Relaxed structures from a DFT study of gaseous GeH2Et; name: ethyldihydridogermanium

They can include metastable forms and fragments. An ion may have rearranged or come apart. Learned potentials proposed many of the starting structures.

The neutral form of GeH2Et (2 C, 1 Ge and 7 H atoms, doublet), relaxed in ωB97X-D3(BJ):
10
pbc="F F F"
Ge 0.345 0.448 1.661
H 0.991 1.82 1.366
H -1.117 0.67 2.112
C -0.363 -0.054 -1.103
C 0.402 -0.692 0.062
H -1.414 0.106 -0.847
H -0.331 -0.691 -1.992
H 0.062 0.916 -1.373
H 1.448 -0.859 -0.205
H -0.023 -1.665 0.319

The cation of GeH2Et (2 C, 1 Ge and 7 H atoms, charge +1, singlet), relaxed in ωB97X-D3(BJ):
10
pbc="F F F"
Ge -0.335 -1.301 0.927
H -0.051 -2.462 -0.019
H -0.806 -1.668 2.329
C 0.36 0.696 -1.058
C -0.112 0.514 0.386
H 0.462 1.761 -1.272
H 1.332 0.229 -1.227
H -0.353 0.28 -1.771
H 0.579 0.951 1.12
H -1.077 0.999 0.586

The anion of GeH2Et (2 C, 1 Ge and 7 H atoms, charge -1, singlet), relaxed in ωB97X-D3(BJ):
10
pbc="F F F"
Ge 0.462 0.363 1.847
H 0.856 1.771 1.163
H -1.118 0.694 1.87
C -0.358 -0.038 -1.054
C 0.412 -0.687 0.095
H -1.4 0.135 -0.763
H -0.361 -0.639 -1.98
H 0.067 0.943 -1.292
H 1.453 -0.867 -0.207
H -0.013 -1.674 0.321
